Relaxed structures from a DFT study of the aqueous cleavage of the Ge-O bond of GeCl(OH)2-OGeH3 (a cluster model of GeO2) by HF with H3O⁺; 3 further explicit waters, its parts already together

They can include metastable forms and fragments. Learned potentials proposed many of the starting structures.

The reactants' complex (1 Cl, 1 F, 2 Ge, 15 H and 7 O atoms, charge +1, singlet), relaxed in B3LYP-D4 in a continuum of water:
26
pbc="F F F"
O -0.644 -2.204 0.267
Ge -1.455 -0.944 1.225
O -0.373 -0.557 2.583
Cl -3.348 -1.664 1.969
O -1.66 0.44 0.18
Ge -2.66 0.633 -1.372
F 3.128 -0.963 0.507
O 1.889 0.642 1.767
O 0.556 2.026 0.01
O 1.482 -1.535 -1.19
O 0.998 0.692 -2.35
H 0.659 -1.796 -0.683
H -0.795 -0.048 3.298
H -4.125 0.493 -0.943
H -2.196 -0.477 -2.321
H -2.274 2.043 -1.82
H -0.319 1.583 0.137
H -0.481 -3.033 0.749
H 2.475 -0.088 1.209
H 1.115 0.16 2.171
H 1.46 1.268 1.095
H 0.407 2.976 0.13
H 1.279 -0.655 -1.689
H 2.218 -1.316 -0.473
H 1.759 1.006 -2.863
H 0.905 1.319 -1.593

The products' complex (1 Cl, 1 F, 2 Ge, 15 H and 7 O atoms, charge +1, singlet), relaxed in B3LYP-D4 in a continuum of water:
26
pbc="F F F"
O 1.047 -1.061 -1.495
Ge 2.31 -0.423 -0.474
O 1.98 -0.289 1.246
Cl 4.143 -1.456 -0.878
O -1.268 -0.833 -0.2
Ge -2.793 -1.612 -0.892
F 2.659 1.24 -0.966
O 0.566 1.997 1.951
O -0.074 -1.825 2.046
O -1.047 1.713 -0.018
O 0.328 2.495 -2.057
H 1.199 1.264 1.77
H -0.967 -1.232 0.654
H -3.027 -0.808 -2.173
H -3.897 -1.428 0.157
H -2.449 -3.085 -1.146
H 0.06 -2.787 2.074
H 1.09 2.812 1.905
H 1.27 -0.92 1.56
H -0.418 1.876 0.781
H -0.424 -1.587 2.921
H 0.06 2.073 -2.89
H -1.174 0.696 -0.088
H -0.54 2.014 -0.854
H 0.145 -0.981 -1.063
H 1.219 2.146 -1.871

An intermediate (1 Cl, 1 F, 2 Ge, 15 H and 7 O atoms, charge +1, singlet), relaxed in B3LYP-D4 in a continuum of water:
26
pbc="F F F"
O 0.925 -0.386 1.796
Ge 0.254 1.277 1.589
O -1.488 1.578 1.277
Cl 1.674 2.935 1.443
O 0.365 0.933 -0.331
Ge -0.605 1.728 -1.726
F 0.057 1.493 3.399
O 0.492 -2.188 -1.836
O -0.521 -2.147 0.505
O 2.47 -0.342 -1.259
O -2.683 -0.79 0.452
H 1.055 -0.589 2.738
H -1.929 1.911 2.076
H -0.717 3.199 -1.328
H -1.932 0.975 -1.765
H 0.306 1.466 -2.927
H 1.208 0.484 -0.643
H 0.828 -3.059 -2.098
H 1.284 -1.609 -1.748
H -0.132 -2.2 -0.451
H -1.426 -1.649 0.464
H 0.09 -1.537 1.032
H 2.975 0.124 -1.945
H 3.123 -0.62 -0.596
H -2.359 0.095 0.75
H -3.313 -1.078 1.131

An intermediate (1 Cl, 1 F, 2 Ge, 15 H and 7 O atoms, charge +1, singlet), relaxed in B3LYP-D4 in a continuum of water:
26
pbc="F F F"
O 1.019 1.737 0.798
Ge 0.617 1.52 -0.962
O 1.457 2.418 -2.261
Cl -1.023 3.229 -0.773
O -0.601 0.265 -1.366
Ge -2.075 0.415 -2.472
F 1.98 0.271 -1.035
O 1.984 -1.882 0.486
O 1.181 -0.271 2.362
O -1.319 -1.117 2.408
O -0.578 -1.874 -0.022
H 0.47 2.435 1.193
H 0.985 3.242 -2.463
H -2.223 -1.019 -2.995
H -1.709 1.426 -3.563
H -3.254 0.853 -1.598
H 2.206 -1.176 -0.167
H 0.397 -2.068 0.147
H 2.67 -2.566 0.44
H 1.602 -0.978 1.774
H 0.229 -0.571 2.507
H 1.124 0.567 1.76
H -1.996 -0.421 2.459
H -1.583 -1.793 3.054
H -0.591 -0.995 -0.586
H -0.968 -1.646 0.876

An intermediate (1 Cl, 1 F, 2 Ge, 15 H and 7 O atoms, charge +1, singlet), relaxed in B3LYP-D4 in a continuum of water:
26
pbc="F F F"
O 0.124 0.079 -1.686
Ge -1.644 0.719 -0.988
O -2.287 -0.685 -1.883
Cl -1.261 2.636 -1.97
O -1.05 0.566 0.691
Ge -2.1 0.75 2.205
F -3.321 1.241 -0.443
O 2.193 -1.734 1.277
O 0.646 -2.4 -0.895
O 1.431 0.683 1.261
O 2.278 1.592 -1.066
H 0.919 0.649 -1.51
H -3.252 -0.727 -1.775
H -2.587 2.201 2.262
H -3.23 -0.279 2.101
H -1.088 0.419 3.309
H 0.348 -0.858 -1.402
H 1.653 -2.11 0.541
H 1.936 -2.225 2.074
H 1.761 -0.3 1.32
H -0.191 -2.841 -0.674
H 1.056 -2.959 -1.576
H 1.874 1.091 0.459
H 0.428 0.64 1.021
H 2.225 2.547 -1.241
H 3.14 1.305 -1.412
